Relaxed surfaces of BiPa2S6 (C2/m)

Miller indices refer to the conventional cell with roughly a = 12.9 Å, b = 4.0 Å, c = 8.4 Å, beta = 96.0°. A slab's termination, or an adsorbate's site, needn't be the most stable one. Unless it was free, the lattice is the bulk crystal's, which may come from another functional.

A (201) slab (3 Bi, 6 Pa and 18 S atoms, net moment 0.2 μB), relaxed in r2SCAN+rVV10 with the first 13 atoms held:
27
Lattice="3.8585 0 0 -1.9292 11.0331 0 0 0 31.6826" pbc="T T F"
S 1.929 1.624 12.234
S 1.929 7.943 12.71
S 0 10.078 14.013
S 1.929 5.363 14.489
Pa 0 7.229 14.942
S 0 2.676 15.233
Bi 0 0 15.841
S 1.929 8.357 16.449
Pa 1.929 3.804 16.741
S 0 5.67 17.194
S 1.929 0.955 17.669
S 0 3.09 18.973
S 0 9.409 19.449
S 0 4.558 8.58
S 0 1.459 9.562
Pa 1.929 3.292 10.103
S 0 9.691 10.387
Bi 0 6.422 10.506
Pa 1.929 10.728 11.794
S 0 4.249 11.857
S 1.929 6.784 19.825
Pa 0 0.305 19.888
Bi 1.929 4.611 21.176
S 1.929 1.342 21.296
Pa 0 7.741 21.579
S 1.929 9.574 22.121
S 1.929 6.475 23.102

A (201) slab (3 Bi, 6 Pa and 18 S atoms, net moment 3 μB), relaxed in r2SCAN+rVV10 with the first 9 atoms held:
27
Lattice="3.8585 0 0 -1.9292 11.0331 0 0 0 29.0753" pbc="T T F"
S 0 10.078 12.71
S 1.929 5.363 13.185
Pa 0 7.229 13.638
S 0 2.676 13.929
Bi 0 0 14.538
S 1.929 8.357 15.146
Pa 1.929 3.804 15.437
S 0 5.67 15.89
S 1.929 0.955 16.366
S 1.929 5.72 7.808
S 0 1.741 8.209
S 0 9.725 8.916
Pa 1.929 3.319 9.106
Bi 0 6.855 9.406
Pa 1.929 10.705 10.492
S 0 4.446 10.584
S 1.929 1.576 11.062
S 1.929 7.919 11.351
S 0 3.115 17.724
S 0 9.457 18.013
S 1.929 6.587 18.491
Pa 0 0.328 18.583
Bi 1.929 4.178 19.669
Pa 0 7.714 19.969
S 1.929 1.308 20.159
S 1.929 9.292 20.866
S 0 5.313 21.267

A (401) slab (8 Bi, 16 Pa and 48 S atoms, net moment 4 μB), relaxed in r2SCAN+rVV10 with the first 26 atoms held:
72
Lattice="7.7169 0 0 -1.9292 18.6911 0 0 0 27.2105" pbc="T T F"
S 0 2.149 11.589
S 3.858 2.149 11.589
Pa 1.929 17.846 11.728
Pa 5.788 17.846 11.728
Pa 0 14.067 12.554
Pa 3.858 14.067 12.554
S 0 11.073 12.693
S 3.858 11.073 12.693
S 1.929 15.745 13.486
S 5.788 15.745 13.486
S 0 18.534 13.482
S 3.858 18.534 13.482
Bi 1.929 2.584 13.605
Bi 5.788 2.584 13.605
S 1.929 5.326 13.729
S 5.788 5.326 13.729
S 0 8.114 13.725
S 3.858 8.114 13.725
S 1.929 12.786 14.517
S 5.788 12.786 14.517
Pa 1.929 9.792 14.656
Pa 5.788 9.792 14.656
Pa 0 6.014 15.482
Pa 3.858 6.014 15.482
S 0 3.02 15.621
S 3.858 3.02 15.621
S 0 2.833 8.019
S 3.859 2.881 7.982
S 1.931 5.974 8.002
S 5.785 5.974 8.002
Bi 5.788 17.976 8.574
S 0 9.873 8.702
S 3.859 9.873 8.705
Pa 0 7.237 9.29
Pa 3.859 7.239 9.301
Pa 1.953 3.385 9.643
Pa 5.763 3.384 9.642
S 1.948 0.465 9.815
S 5.769 0.465 9.815
Bi 1.927 10.548 10.572
Bi 5.787 10.555 10.574
S -0.001 5.04 10.724
S 3.859 5.058 10.745
S 1.929 13.367 10.83
S 5.788 13.383 10.817
S 0.049 16.177 10.796
S 3.81 16.177 10.796
S 1.925 7.889 11.018
S 5.792 7.893 11.016
S -0.005 15.966 16.194
S 3.863 15.971 16.193
S 1.978 7.682 16.415
S 5.739 7.682 16.415
S 0 10.477 16.394
S 3.858 10.492 16.38
S 0.001 0.129 16.487
S 3.858 0.111 16.465
Bi 0.001 13.304 16.637
Bi 3.86 13.312 16.639
S 1.947 4.703 17.395
S 5.769 4.703 17.395
Pa 1.954 1.784 17.568
Pa 5.763 1.784 17.568
Pa 1.929 16.62 17.91
Pa 5.788 16.622 17.921
S 1.929 13.986 18.505
S 5.788 13.987 18.509
Bi 0 5.883 18.636
S 0 2.335 19.191
S 3.858 2.287 19.229
S 0.002 17.885 19.208
S 3.856 17.885 19.208
